Relaxed structures: amorphous SiO2/HfO2 with an oxide layer of 75% Y and 25% Ag

Each slab has the added oxide between SiO2 below and HfO2 above. Learned potentials melted, quenched and relaxed it. DFT then relaxed only its middle, for up to 12 steps.

A slab (Ag2Hf24O106Si24Y6), relaxed in r2SCAN:
162
Lattice="10.5 0 0 0 10.5 0 0 0 29" pbc="T T F"
O 4.816 9.271 5.228
O 5.303 1.534 5.354
O 7.318 10.379 5.439
O 2.946 6.941 5.451
O 1.127 8.597 5.542
O 5.71 4.229 5.655
Si 5.718 0.02 5.802
O 1.994 0.681 5.871
O 5.503 6.865 5.936
Si 4.252 7.87 5.944
O 0.053 6.23 6.018
Si 1.434 7.113 6.137
O 9.991 10.393 6.145
Si 5.011 2.874 6.236
O 3.381 3.003 6.202
O 7.854 5.862 6.154
O 0.699 2.908 6.311
O 8.59 2.023 6.429
Si 6.28 5.552 6.442
Si 1.025 9.971 6.37
Si 8.499 0.38 6.451
Si 2.096 2.129 6.627
Si 9.253 5.872 6.986
Si 9.8 2.844 7.159
O 5.594 0.103 7.425
O 3.852 8.416 7.411
O 9.397 4.352 7.525
O 5.571 2.79 7.781
O 1.685 7.072 7.756
O 1.512 9.627 7.901
O 8.112 10.235 7.894
O 6.005 5.307 8.043
O 2.183 1.842 8.232
O 9.069 6.907 8.25
Si 2.499 8.381 8.292
O 10.091 1.973 8.495
Si 6.66 10.375 8.607
Si 5.738 3.947 8.92
Si 0.965 1.701 9.326
O 6.307 8.946 9.32
O 6.531 0.946 9.777
Si 9.054 7.18 9.837
O 3.104 8.533 9.756
O 6.936 3.474 9.893
O 4.489 4.449 9.864
O 9.367 8.789 10.088
O 0.835 0.304 10.196
O 1.204 2.898 10.397
O 7.599 6.962 10.461
O 9.927 6.051 10.613
Si 6.375 7.992 10.618
Si 6.924 2.114 10.808
O 5.126 6.98 10.758
Si 0.097 9.48 10.891
O 1.017 8.136 10.989
Si 4.348 5.572 11.069
O 2.832 6.245 11.124
Si 2.588 7.839 11.12
O 8.457 1.761 11.325
Si 1.317 3.215 11.978
O 6.458 8.841 12.003
O 6.019 2.226 12.096
Si 9.918 5.436 12.113
O 8.891 4.153 12.286
O 0.892 4.724 12.327
O 3.062 8.738 12.398
O 10.431 9.918 12.429
Si 9.096 2.58 12.539
O 4.699 4.938 12.472
O 2.644 2.587 12.606
O 0.183 2.228 12.714
Y 2.105 0.4 13.059
Ag 8.227 9.369 13.211
O 9.523 6.482 13.253
Y 4.641 3.057 13.508
Y 4.904 9.035 13.502
O 4.095 0.426 13.853
Ag 0.662 8.225 13.863
O 8.536 2.132 14.028
O 1.116 0.046 14.885
O 1.151 6.372 15.083
O 4.236 7.763 15.232
O 6.085 2.79 15.287
Si 7.679 2.819 15.265
O 3.936 4.497 15.265
O 8.726 10.037 15.31
Y 9.354 6.256 15.414
Hf 10.109 1.02 15.585
O 8.226 4.323 15.593
Hf 2.969 6.187 15.647
O 7.662 7.578 15.912
O 0.538 2.75 16.184
O 8.32 2.044 16.55
Hf 8.24 9.03 16.963
Y 4.516 8.876 17.133
Y 4.872 3.75 17.158
O 2.604 7.473 17.327
O 10.034 7.868 17.257
O 10.219 0.022 17.412
O 6.445 9.989 17.426
O 2.736 4.901 17.477
O 6.507 5.21 17.505
O 9.896 5.24 17.492
O 2.771 10.115 17.498
Hf 0.938 3.785 17.799
Hf 8.149 3.902 17.763
Hf 1.165 8.905 17.873
O 4.428 1.839 18.107
O 6.735 2.748 18.542
O 9.67 2.951 18.71
O 4.755 7.459 18.739
Hf 6.318 0.864 18.941
O 1.516 2.196 18.866
O 8.011 7.616 18.857
Hf 3.007 0.879 19.035
Hf 10.054 1.09 19.139
Hf 2.909 6.253 19.063
Hf 6.388 6.353 19.108
Hf 9.798 6.559 19.061
O 8.231 0.159 19.442
O 1.105 7.579 19.362
O 4.6 5.044 19.54
O 1.157 5.054 19.55
O 8.206 5.109 19.555
O 1.135 10.221 19.557
O 4.688 10.26 19.596
O 2.923 0.988 21.192
O 6.418 0.984 21.194
O 9.923 0.983 21.198
O 2.925 6.238 21.2
O 6.42 6.234 21.203
O 9.92 6.234 21.203
O 2.917 3.711 21.395
O 6.419 3.71 21.394
O 9.923 3.707 21.393
O 2.919 8.962 21.398
O 6.421 8.957 21.393
O 9.92 8.958 21.389
Hf 1.17 4.822 21.687
Hf 4.669 4.824 21.688
Hf 8.172 4.824 21.685
Hf 1.169 10.074 21.679
Hf 4.671 10.072 21.68
Hf 8.17 10.073 21.679
Hf 2.919 2.235 22.779
Hf 6.418 2.236 22.777
Hf 9.92 2.237 22.78
Hf 2.92 7.488 22.784
Hf 6.421 7.485 22.784
Hf 9.92 7.49 22.782
O 8.163 0.945 23.15
O 1.178 0.941 23.152
O 4.672 0.941 23.152
O 1.168 3.382 23.212
O 4.666 3.382 23.208
O 8.172 3.384 23.205
O 1.176 6.194 23.156
O 4.67 6.191 23.162
O 8.172 6.194 23.158
O 1.166 8.635 23.206
O 4.671 8.631 23.206
O 8.171 8.635 23.206

A slab (Ag2Hf24O106Si24Y6), relaxed in r2SCAN:
162
Lattice="10.5 0 0 0 10.5 0 0 0 29" pbc="T T F"
O 3.835 1.949 5.221
O 5.42 7.312 5.22
O 4.566 9.791 5.303
O 7.179 9.641 5.382
O 4.214 4.76 5.468
O 2.009 0.063 5.655
O 0.617 8.298 5.712
O 9.753 10.49 5.713
O 0.619 5.64 5.847
O 2.869 7.014 5.759
Si 5.799 8.831 5.786
Si 3.579 0.453 5.864
Si 4.319 6.324 5.963
O 7.817 1.751 6.071
Si 3.627 3.347 6.067
Si 8.202 0.136 6.194
O 2.006 3.444 6.245
Si 0.658 9.84 6.209
Si 1.352 7.005 6.308
O 9.778 3.491 6.355
Si 0.667 4.243 6.677
Si 8.435 2.931 7.055
O 3.978 0.544 7.442
O 5.976 8.555 7.379
O 4.425 3.103 7.463
O 7.401 4.099 7.578
O 4.625 6.351 7.566
O 0.725 9.852 7.818
O 8.092 10.269 7.788
O 1.272 7.04 7.941
Si 4.677 1.736 8.301
O 0.771 4.534 8.276
O 8.822 2.155 8.422
Si 5.634 7.336 8.392
O 6.238 1.427 8.625
Si 7.788 0.97 8.836
O 6.863 6.361 8.842
Si 7.155 4.749 9.024
Si 1.37 5.848 9.059
Si 0.867 9.932 9.443
O 3.824 1.867 9.624
O 4.818 8.171 9.553
O 5.939 4.033 9.807
O 2.824 5.639 9.783
O 2.213 9.073 9.829
O 1.012 1.006 9.852
O 8.517 4.514 9.891
Ag 8.847 7.2 9.963
O 0.377 6.229 10.281
O 10.064 9.458 10.303
O 8.028 0.598 10.37
Si 3.662 8.805 10.549
Si 3.79 1.458 11.166
O 7.698 8.518 11.236
Si 8.649 9.798 11.207
O 3.986 10.302 11.245
Si 0.866 1.663 11.334
O 10.004 2.643 11.329
Si 5.702 3.775 11.402
Si 8.861 3.858 11.353
Si 3.276 5.905 11.362
O 3.501 7.521 11.575
O 2.4 2.175 11.675
O 5.032 2.341 11.822
O 4.602 4.982 11.767
Si 0.393 6.063 11.94
O 7.297 3.694 11.984
O 9.679 4.969 12.195
O 1.928 5.526 12.229
O 0.748 0.545 12.478
O 10.445 7.425 12.602
O 8.841 10.368 12.769
Si 10.165 0.25 13.664
Ag 10.016 3.654 14.346
Hf 9.601 7.515 14.497
O 10.13 1.562 14.612
O 0.089 9.447 14.578
O 10.397 5.629 14.735
O 7.788 7.781 15
O 5.096 0.418 15.989
O 2.322 0.302 16.05
O 7.814 0.48 16.132
Y 6.467 2.033 16.149
O 2.427 7.434 16.054
Y 6.556 9.222 16.107
O 2.183 4.078 16.183
Y 1.214 2.154 16.267
O 10.362 7.548 16.34
Hf 1.219 5.827 16.368
Hf 1.352 9.091 16.393
Hf 3.916 0.428 17.672
O 4.996 2.318 17.707
O 4.997 8.955 17.769
O 0 9.558 17.829
O 10.248 2.387 17.89
O 10.336 5.39 17.882
O 4.921 5.86 18.048
O 2.43 1.97 18.117
O 7.566 2.45 18.058
O 7.598 9.107 18.052
Y 8.863 0.512 18.234
Y 3.621 4.013 18.241
O 7.715 5.542 18.159
O 2.301 5.915 18.18
Y 8.984 7.383 18.206
O 2.504 9.219 18.155
Hf 3.733 7.457 18.516
Hf 8.958 3.954 18.609
O 5.101 0.437 19.411
Hf 6.28 5.72 19.64
Hf 1.101 2.142 19.722
Hf 6.197 2.218 19.656
O 0.002 7.498 19.691
Hf 6.301 9.191 19.658
Hf 1.079 9.374 19.712
O 5.18 3.942 19.822
Hf 1.019 5.709 19.753
O 10.362 0.538 19.895
O 10.352 3.957 20.026
O 5.121 7.518 19.963
O 7.547 0.478 20.088
O 2.362 3.97 20.079
O 7.631 7.45 20.104
O 2.359 0.462 20.202
O 7.665 3.925 20.175
O 2.462 7.479 20.163
O 1.234 2.211 21.801
O 6.479 2.227 21.8
O 1.237 5.714 21.802
O 6.482 5.717 21.8
O 1.23 9.22 21.795
O 6.481 9.215 21.793
O 3.758 2.221 21.999
O 9.007 2.221 21.994
O 3.761 5.718 21.995
O 9.013 5.715 21.989
O 3.758 9.22 21.988
O 9.005 9.216 21.999
Hf 2.642 0.469 22.281
Hf 7.895 0.469 22.281
Hf 2.645 3.969 22.287
Hf 7.891 3.969 22.284
Hf 2.645 7.47 22.279
Hf 7.894 7.464 22.281
Hf 5.229 2.221 23.385
Hf 10.479 2.216 23.383
Hf 5.23 5.72 23.385
Hf 10.478 5.715 23.382
Hf 5.229 9.219 23.376
Hf 10.481 9.216 23.38
O 6.521 0.471 23.748
O 1.272 7.471 23.749
O 1.272 0.464 23.755
O 4.081 0.467 23.807
O 9.332 0.47 23.808
O 1.272 3.965 23.757
O 4.081 3.972 23.816
O 6.523 3.972 23.759
O 9.331 3.969 23.811
O 4.082 7.473 23.806
O 6.522 7.469 23.752
O 9.332 7.462 23.808

A slab (Ag2Hf24O106Si24Y6), relaxed in r2SCAN:
162
Lattice="10.5 0 0 0 10.5 0 0 0 29" pbc="T T F"
O 3.696 0.195 5.242
O 1.957 2.213 5.28
O 0.95 10.071 5.329
O 6.264 9.827 5.442
O 7.103 7.134 5.615
O 8.821 9.131 5.625
Si 2.177 0.62 5.702
O 6.562 4.452 5.71
O 9.173 5.46 5.706
O 1.336 4.87 5.796
O 0.394 7.495 5.957
Si 5.102 0.3 6.098
Si 2.313 3.588 6.146
O 3.919 3.954 6.054
Si 7.304 8.705 6.07
Si 10.387 9.056 6.113
O 5.554 1.892 6.218
Si 7.601 5.665 6.152
Si 0.138 5.901 6.307
Si 5.445 3.518 6.512
O 2.238 0.575 7.31
O 4.855 10.169 7.583
O 2.057 3.175 7.693
O 6.982 8.707 7.684
O 10.259 9.547 7.655
O 7.612 5.646 7.775
O 0.058 5.784 7.921
O 5.776 3.847 8.102
Si 1.889 1.726 8.378
Si 5.565 8.991 8.448
O 4.657 7.613 8.488
O 0.335 1.472 8.774
Si 6.919 4.729 8.906
O 2.103 7.189 8.863
Si 10.296 10.442 8.984
Si 0.923 6.115 9.204
O 8.742 0.07 9.52
Si 3.487 7.488 9.646
O 2.809 1.627 9.671
O 7.969 3.98 9.939
O 1.62 4.83 9.897
O 6.169 9.618 9.865
O 0.648 9.588 10.082
O 6.334 5.651 10.153
O 10.336 6.762 10.164
O 3.532 8.946 10.368
Si 7.665 9.834 10.499
O 8.256 8.342 10.76
O 3.514 6.347 10.853
Si 2.964 2.076 11.225
O 3.635 3.605 11.185
Si 2.658 4.918 11.152
Si 7.409 4.927 11.205
Si 9.311 7.258 11.263
Si 0.498 9.507 11.686
O 3.88 0.796 11.772
O 8.502 5.987 11.813
Si 3.552 9.707 11.821
O 7.603 0.1 11.96
O 10.164 0.25 12.14
O 1.653 2.224 12.084
O 10.371 8.07 12.272
O 1.972 9.454 12.342
O 6.745 4.17 12.434
O 1.839 5.204 12.512
O 4.28 8.828 12.935
Si 8.821 0.649 12.963
O 8.905 2.237 13.165
Ag 5.114 5.229 13.247
Y 2.277 7.264 13.287
Y 0.598 3.187 13.714
Ag 5.446 10.245 14.048
O 9.552 4.585 14.223
Y 7.583 3.535 14.422
O 3.683 6.186 14.37
O 8.966 10.471 14.419
O 6.304 1.317 15.176
O 0.729 1.75 15.322
O 1.348 7.081 15.273
O 7.565 5.823 15.588
O 5.556 4.073 15.732
Y 9.944 5.858 15.79
O 1.379 4.461 15.97
Hf 9.696 0.915 16.083
Hf 2.855 5.94 16.114
O 8.506 2.563 16.211
Si 6.193 5.447 16.335
Si 6.63 0.763 16.63
O 4.961 6.463 16.69
O 7.899 10.246 16.808
O 5.504 10.455 17.473
O 3.111 4.655 17.747
O 9.881 4.674 17.727
O 10.25 9.986 17.701
Hf 1.336 3.458 17.831
O 6.736 4.783 17.806
O 2.7 7.181 17.828
O 10.01 7.368 17.841
O 6.721 1.949 17.875
O 2.865 2.099 17.921
O 2.809 9.796 17.914
O 10.155 2.097 17.972
Y 4.791 3.29 17.956
Y 4.645 8.495 17.97
O 6.749 7.668 18.092
Hf 8.38 3.331 18.228
Hf 8.42 8.699 18.208
Hf 1.252 8.662 18.361
Hf 2.964 0.709 19.432
O 1.273 4.788 19.437
Hf 10.097 0.798 19.536
Hf 3.1 5.876 19.486
Hf 10.012 5.955 19.462
Hf 6.537 6.074 19.481
O 8.182 10.133 19.54
Hf 6.264 0.608 19.552
O 4.865 4.82 19.598
O 8.284 4.862 19.708
O 1.202 10.011 19.85
O 4.705 9.967 19.8
O 4.796 2.033 19.861
O 1.264 2.052 19.947
O 8.398 2.165 19.909
O 1.24 7.322 19.935
O 4.712 7.282 19.866
O 8.428 7.413 19.931
O 3.026 0.946 21.587
O 6.531 0.946 21.587
O 10.03 0.945 21.588
O 3.034 6.196 21.587
O 6.536 6.196 21.584
O 10.031 6.195 21.586
O 3.035 3.473 21.787
O 6.537 3.474 21.784
O 10.034 3.473 21.785
O 3.034 8.725 21.781
O 6.532 8.723 21.779
O 10.034 8.723 21.781
Hf 1.283 2.361 22.073
Hf 4.786 2.363 22.072
Hf 8.284 2.361 22.073
Hf 1.284 7.612 22.069
Hf 4.783 7.612 22.067
Hf 8.283 7.612 22.066
Hf 3.035 4.947 23.174
Hf 10.034 4.947 23.173
Hf 6.537 4.951 23.172
Hf 3.032 10.199 23.172
Hf 6.532 10.196 23.171
Hf 10.032 10.198 23.172
O 1.281 0.993 23.546
O 4.78 0.994 23.543
O 8.282 0.994 23.548
O 1.285 6.243 23.542
O 4.786 6.244 23.541
O 8.284 6.247 23.544
O 1.283 3.801 23.601
O 4.787 3.804 23.598
O 8.285 3.804 23.598
O 1.283 9.052 23.594
O 4.784 9.052 23.595
O 8.281 9.053 23.591

A slab (Ag2Hf24O106Si24Y6), relaxed in r2SCAN:
162
Lattice="10.5 0 0 0 10.5 0 0 0 29" pbc="T T F"
O 8.274 3.358 5.287
O 6.327 1.685 5.368
O 5.627 4.313 5.602
O 10.084 5.055 5.696
O 4.597 10.316 5.728
O 1.891 0.118 5.827
Si 6.782 3.162 5.859
O 0.167 2.249 6.001
Si 9.652 3.538 6.143
O 1.067 7.062 6.149
O 9.786 10.264 6.128
O 9.02 7.674 6.168
O 7.184 9.766 6.231
Si 5.993 0.391 6.296
O 3.303 5.57 6.444
O 3.271 8.268 6.368
Si 3.222 9.884 6.449
Si 0.534 0.724 6.531
Si 10.114 6.482 6.506
Si 8.67 9.215 6.659
Si 4.653 4.762 6.868
Si 2.508 6.942 6.861
O 6.888 3.154 7.487
O 4.352 3.371 7.705
O 9.363 3.619 7.726
O 5.704 0.952 7.82
O 5.41 5.811 7.834
O 3.261 10.345 8.001
O 9.987 6.098 8.098
O 0.81 0.624 8.16
Si 5.638 2.513 8.293
O 8.748 9.251 8.28
O 2.224 7.022 8.453
Si 9.175 4.836 8.765
O 6.569 7.898 8.778
Si 2.168 0.381 9.05
O 7.698 5.417 9.029
Si 6.348 6.304 9.034
Si 7.726 8.806 9.465
O 2.359 1.94 9.776
O 5.949 2.725 9.829
Si 1.946 6.232 9.931
O 9.809 4.09 9.986
O 2.38 4.672 10.166
O 6.934 9.961 10.308
O 2.546 10.034 10.364
O 0.391 6.321 10.513
O 8.557 7.888 10.519
O 5.811 6.035 10.561
O 0.45 8.837 10.695
Si 2.331 3.137 10.943
O 2.694 7.355 10.876
Si 10.023 7.561 11.088
Si 2.011 8.786 11.174
Si 6.515 2.437 11.282
O 8.035 2.01 11.602
Si 6.051 10.082 11.686
O 5.62 1.203 11.891
Y 9.475 3.794 11.917
Si 6.59 5.471 11.873
O 8.167 5.506 11.926
O 4.739 9.218 11.864
O 1.044 3.043 11.994
O 3.521 3.013 12.05
O 6.187 3.83 12.126
O 10.127 7.54 12.727
O 1.942 8.97 12.841
O 7.055 9.806 12.938
O 5.993 6.277 13.181
O 10.136 10.183 13.16
Hf 8.436 0.689 13.408
O 3.241 6.596 13.499
Si 0.383 8.784 13.473
Y 4.771 2.669 13.728
Y 4.246 8.385 13.744
O 9.452 2.462 13.793
Y 1.19 2.654 14.34
O 6.848 1.876 14.421
O 1.832 4.709 14.7
Si 3.133 5.642 14.742
Si 6.056 5.672 14.705
O 4.612 4.807 14.818
O 7.242 4.625 14.881
O 3.238 1.999 15.102
O 0.369 8.467 15.067
O 8.696 0.279 15.385
Hf 8.283 3.058 15.402
O 3.967 9.756 15.414
O 6.159 6.929 15.687
Ag 6.161 10.458 15.651
O 0.944 0.937 15.919
O 10.159 3.644 15.889
O 2.989 6.581 16.078
Y 0.493 5.704 16.437
Hf 10.147 9.889 16.352
Hf 3.017 0.617 16.548
O 8.879 6.165 17.03
O 8.169 2.429 17.275
Hf 7.238 7.223 17.432
O 8.554 8.888 17.408
O 1.912 9.279 17.388
O 1.605 4.103 17.518
O 5.28 3.607 17.559
O 4.831 0.679 17.804
Y 0.183 2.487 17.823
Hf 3.15 7.567 17.816
O 5.163 8.301 17.762
Hf 6.43 2.154 18.18
O 10.123 0.323 18.276
O 1.34 6.631 18.293
O 2.108 1.221 18.394
O 6.618 5.965 18.737
O 3.692 6.09 19.043
Ag 9.006 5.196 19.118
O 7.029 0.475 19.196
Hf 5.182 4.694 19.229
Hf 5.344 9.686 19.167
Hf 1.907 4.862 19.294
Hf 8.652 9.735 19.276
Hf 1.528 10.049 19.252
O 3.355 8.994 19.604
O 0.16 3.586 19.704
O 7.025 8.515 19.66
O 6.692 3.277 19.756
O 3.442 3.612 19.793
O 10.437 8.835 19.795
O 1.7 4.698 21.389
O 5.202 4.702 21.39
O 8.693 4.702 21.391
O 1.7 9.947 21.384
O 5.201 9.95 21.386
O 8.692 9.951 21.385
O 1.703 2.171 21.579
O 5.205 2.174 21.585
O 8.703 2.175 21.583
O 1.703 7.421 21.581
O 5.203 7.423 21.586
O 8.701 7.424 21.583
Hf 3.453 3.287 21.871
Hf 6.953 3.292 21.874
Hf 10.453 3.287 21.871
Hf 3.454 8.536 21.868
Hf 6.952 8.54 21.871
Hf 10.453 8.535 21.867
Hf 1.703 0.699 22.967
Hf 5.204 0.701 22.971
Hf 8.702 0.702 22.969
Hf 1.703 5.95 22.971
Hf 5.204 5.951 22.975
Hf 8.701 5.952 22.974
O 3.453 4.656 23.344
O 10.451 4.656 23.342
O 3.452 9.905 23.339
O 6.951 9.907 23.347
O 10.45 9.906 23.337
O 3.452 1.846 23.397
O 6.954 1.848 23.397
O 10.454 1.847 23.396
O 6.95 4.658 23.352
O 3.452 7.098 23.398
O 6.954 7.1 23.399
O 10.454 7.098 23.397

A slab (Ag2Hf24O106Si24Y6), relaxed in r2SCAN:
162
Lattice="10.5 0 0 0 10.5 0 0 0 29" pbc="T T F"
O 10.432 10.447 5.001
O 2.629 0.649 5.101
O 0.204 5.222 5.099
O 7.85 9.579 5.124
O 2.8 4.302 5.218
O 0.784 2.546 5.279
O 5.471 4.987 5.33
O 8.093 5.905 5.29
O 6.049 7.687 5.483
O 9.876 7.841 5.452
O 5.212 10.276 5.498
Si 1.084 0.961 5.582
Si 1.238 4.073 5.68
Si 9.383 9.387 5.694
O 4.524 2.376 5.814
Si 6.55 6.152 5.797
Si 9.622 6.257 5.799
Si 4.257 4.004 5.913
Si 6.425 9.243 5.882
Si 4.026 0.804 5.97
O 1.032 0.646 7.17
O 1.184 4.244 7.292
O 9.28 9.691 7.299
O 6.723 6.075 7.391
O 9.85 6.064 7.418
O 3.598 0.367 7.503
O 4.113 4.438 7.471
O 6.734 9.429 7.484
Si 8.024 10.09 8.247
Si 2.177 0.593 8.292
O 7.815 1.216 8.338
Si 0.467 5.274 8.312
O 5.628 2.714 8.617
Si 4.655 4.011 8.888
Si 6.706 6.115 8.998
O 1.421 6.31 9.125
O 1.833 9.784 9.18
O 2.271 1.81 9.347
Si 6.876 2.022 9.368
O 10.225 4.328 9.423
O 5.638 5.058 9.544
O 8.104 5.685 9.705
O 6.255 7.505 9.688
O 8.388 9.446 9.702
O 3.322 4.074 9.793
O 7.835 3.116 10.031
Si 8.845 4.357 10.26
O 6.222 1.008 10.458
O 10.256 7.66 10.531
Si 2.688 2.813 10.573
Si 1.217 6.949 10.619
Si 2.287 9.755 10.726
O 3.789 10.345 10.798
Si 9.011 8.602 10.959
O 2.271 8.17 11.12
Si 4.853 0.939 11.31
O 4.119 2.37 11.343
Si 6.324 7.476 11.329
O 1.312 0.13 11.661
O 1.616 3.068 11.675
O 7.899 7.691 11.698
O 1.535 5.95 11.812
O 9.121 4.257 11.87
O 5.569 8.781 11.902
O 5.722 6.173 11.989
O 9.532 1.649 12.117
O 9.501 9.582 12.136
Si 10.429 0.344 12.507
O 5.229 0.642 12.861
Si 8.896 2.952 12.87
Y 5.529 4.42 13.179
O 7.345 2.809 13.308
Si 5.221 9.547 13.272
Y 1.363 4.263 13.431
Y 2.598 7.132 13.475
O 3.769 9.047 13.768
O 3.511 5.233 13.934
O 0.279 0.365 14.07
O 9.874 3.225 14.177
O 0.687 6.228 14.244
O 6.448 9.517 14.329
O 6.536 5.602 14.64
Y 6.506 1.31 15.002
O 1.912 2.746 14.982
O 5.045 3.079 15.106
Y 7.038 7.603 15.224
O 4.403 0.478 15.548
Hf 0.24 1.671 15.548
Ag 8.391 4.274 15.724
O 4.795 7.547 15.711
O 1.966 7.995 15.745
O 8.683 1.307 15.838
Hf 3.631 9.139 15.981
Hf 3.491 2.215 16.103
Hf 0.413 6.72 16.103
Y 4.894 5.317 16.171
O 9.061 7.523 16.183
O 1.838 0.684 16.531
O 0.592 4.822 16.688
O 6.501 1.08 17.213
O 3.454 4.009 17.239
O 6.788 4.687 17.222
O 6.825 8.031 17.388
O 10.405 1.834 17.707
Hf 8.486 1.069 17.872
O 3.994 9.061 17.948
O 3.682 1.443 18.133
Hf 8.64 7.804 18.237
O 10.32 6.741 18.29
O 4.693 6.184 18.374
O 8.979 9.727 18.383
Hf 1.691 1.164 18.523
Ag 1.866 8.064 18.468
O 9.056 4.209 18.74
Hf 0.388 4.735 18.673
Hf 5.415 8.041 18.797
Hf 5.543 1.351 18.966
Hf 7.145 4.335 19.077
Hf 3.693 4.67 19.14
O 5.251 3.329 19.194
O 7.511 2.176 19.287
O 1.814 3.155 19.321
O 2.028 5.959 19.289
O 6.302 9.945 19.446
O 7.419 6.537 19.541
O 1.524 10.011 19.456
O 5.338 5.06 20.93
O 5.405 8.059 20.864
O 0.242 4.746 20.989
O 0.264 1.228 21.114
O 0.221 8.078 21.12
O 2.701 8.208 21.127
O 5.513 1.242 21.184
O 2.779 4.746 21.186
O 2.719 1.09 21.272
Hf 1.878 2.953 21.414
Hf 1.672 6.408 21.433
Hf 6.705 9.903 21.42
O 7.973 4.446 21.476
Hf 1.59 9.904 21.497
Hf 6.915 6.273 21.603
O 7.949 8.298 21.647
O 8.024 0.814 22.072
Hf 4.189 8.181 22.541
Hf 6.826 2.751 22.562
Hf 9.552 4.632 22.66
Hf 4.308 4.882 22.695
Hf 9.611 7.973 22.698
Hf 4.24 0.994 22.794
Hf 9.785 1.294 22.793
O 0.549 2.958 22.939
O 3.465 2.958 22.864
O 0.358 6.384 23.002
O 3.045 6.499 23.031
O 5.537 6.71 22.977
O 5.484 9.717 22.99
O 8.418 6.324 23.121
O 2.934 9.841 23.103
O 10.457 9.869 23.146
O 8.636 2.904 23.502
O 5.997 4.237 23.482
O 5.766 1.685 23.802

A slab (Ag2Hf24O106Si24Y6), relaxed in r2SCAN:
162
Lattice="10.5 0 0 0 10.5 0 0 0 29" pbc="T T F"
O 8.019 7.15 5.146
O 6.321 9.27 5.251
O 5.318 6.712 5.398
O 4.869 4.063 5.539
O 8.17 0.663 5.601
Si 6.573 7.713 5.724
O 5.598 1.404 5.773
O 0.346 6.641 5.793
Si 6.651 0.181 6.038
O 3.066 2.214 5.951
O 2.818 5.676 6.044
Si 4.449 5.534 6.138
O 0.367 1.914 6.189
Si 9.285 6.987 6.184
Si 4.62 2.615 6.271
O 8.524 3.012 6.37
Si 9.27 1.555 6.466
O 1.88 10.378 6.516
Si 1.857 1.486 6.748
Si 1.638 6.504 6.795
O 9.398 8.479 6.837
O 8.886 5.684 7.067
O 2.342 7.92 7.115
O 6.735 7.722 7.344
Si 8.494 4.187 7.483
O 6.513 10.289 7.636
O 4.791 5.529 7.734
Si 1.972 9.331 7.75
O 9.37 0.597 7.789
O 4.869 2.918 7.872
Si 9.541 9.507 8.093
O 7.057 4.287 8.183
O 2.27 1.735 8.336
O 1.124 5.967 8.261
O 9.59 3.572 8.511
Si 5.484 4.293 8.528
Si 6.81 8.898 8.454
O 0.569 9.319 8.586
O 3.149 9.835 8.742
O 8.339 9.05 9.125
Si 3.025 0.795 9.448
O 5.818 8.628 9.62
O 4.467 1.375 9.923
Si 0.799 5.983 9.897
Si 9.854 3.347 10.095
O 5.066 4.081 10.059
O 10.365 1.849 10.273
O 0.589 4.39 10.399
O 10.102 6.904 10.357
O 2.153 0.626 10.786
Si 4.98 2.637 10.841
O 2.117 6.203 10.86
O 8.665 3.722 11.127
O 3.895 8.125 11.163
Si 5.471 8.483 11.186
Si 0.638 0.921 11.393
O 6.481 2.358 11.366
Y 9.076 8.41 11.639
O 10.315 10.082 11.566
O 6.382 7.195 11.697
Si 3.154 6.897 11.911
O 5.766 9.785 12.016
O 3.972 2.647 12.086
O 4.252 5.663 12.083
Si 7.476 3.364 12.19
Y 2.116 3.846 12.257
O 0.991 1.9 12.622
O 6.714 4.742 12.607
Si 5.743 6.027 12.707
Y 4.362 0.537 13.059
O 2.655 7.363 13.328
O 8 2.633 13.518
O 8.765 8.502 13.643
O 1.744 4.461 14.042
O 5.462 6.683 14.137
O 5.83 1.255 14.257
O 3.453 9.772 14.521
Ag 0.102 2.063 14.602
Si 7.311 1.643 14.695
O 8.331 0.384 14.781
Hf 3.939 7.779 14.908
Si 8.462 9.242 15.06
O 7.109 8.697 15.742
O 7.231 2.508 16.065
Ag 8.611 4.692 16.064
Y 1.448 4.844 16.092
O 10.299 6.221 16.065
O 2.947 6.632 16.083
O 9.68 9.059 16.131
O 10.319 3.087 16.435
Y 3.251 0.114 16.543
O 3.309 2.231 16.455
O 4.462 8.65 16.77
Hf 10.406 7.701 17.367
Y 6.669 7.777 17.578
O 1.721 8.938 17.611
O 5.065 0.946 17.954
Hf 6.895 2.331 18.039
O 4.999 6.403 18.029
O 1.629 1.057 18.131
O 8.704 1.222 18.118
O 1.748 3.688 18.091
O 1.496 6.358 18.105
O 8.642 6.898 18.121
Hf 3.224 7.503 18.061
Hf 10.498 2.43 18.262
Hf 3.468 2.558 18.427
O 5.296 3.55 18.473
O 7.934 3.94 18.47
O 10.165 9.168 19.181
O 6.86 9.313 19.152
O 3.487 9.201 19.372
Hf 1.483 10.122 19.483
O 10.268 3.957 19.579
Hf 4.988 5.212 19.626
Hf 8.701 5.446 19.576
Hf 5.12 10.388 19.64
Hf 8.62 10.4 19.604
Hf 1.533 5.072 19.656
O 3.323 4.024 19.927
O 6.835 1.274 20.021
O 3.33 6.525 20.014
O 10.406 1.08 20.079
O 3.459 1.209 20.064
O 6.824 6.161 20.087
O 10.411 6.425 20.164
O 1.61 0.008 21.72
O 5.12 0.009 21.721
O 8.614 0.01 21.72
O 1.615 5.257 21.725
O 5.11 5.258 21.727
O 8.619 5.261 21.727
O 1.619 2.536 21.908
O 5.113 2.537 21.913
O 8.616 2.536 21.913
O 1.616 7.782 21.918
O 5.115 7.784 21.915
O 8.613 7.785 21.916
Hf 3.365 1.419 22.199
Hf 6.864 1.419 22.201
Hf 10.366 1.417 22.2
Hf 3.364 6.665 22.21
Hf 6.863 6.669 22.207
Hf 10.364 6.666 22.21
Hf 1.617 4.001 23.306
Hf 5.114 4.001 23.308
Hf 8.618 4.002 23.306
Hf 1.615 9.252 23.304
Hf 5.116 9.253 23.304
Hf 8.614 9.256 23.305
O 3.362 0.043 23.667
O 6.867 0.048 23.676
O 10.364 0.046 23.675
O 3.364 2.849 23.733
O 6.864 2.855 23.729
O 10.368 2.852 23.727
O 3.36 5.292 23.684
O 6.865 5.295 23.678
O 10.369 5.294 23.684
O 3.367 8.102 23.736
O 6.863 8.105 23.733
O 10.363 8.104 23.733
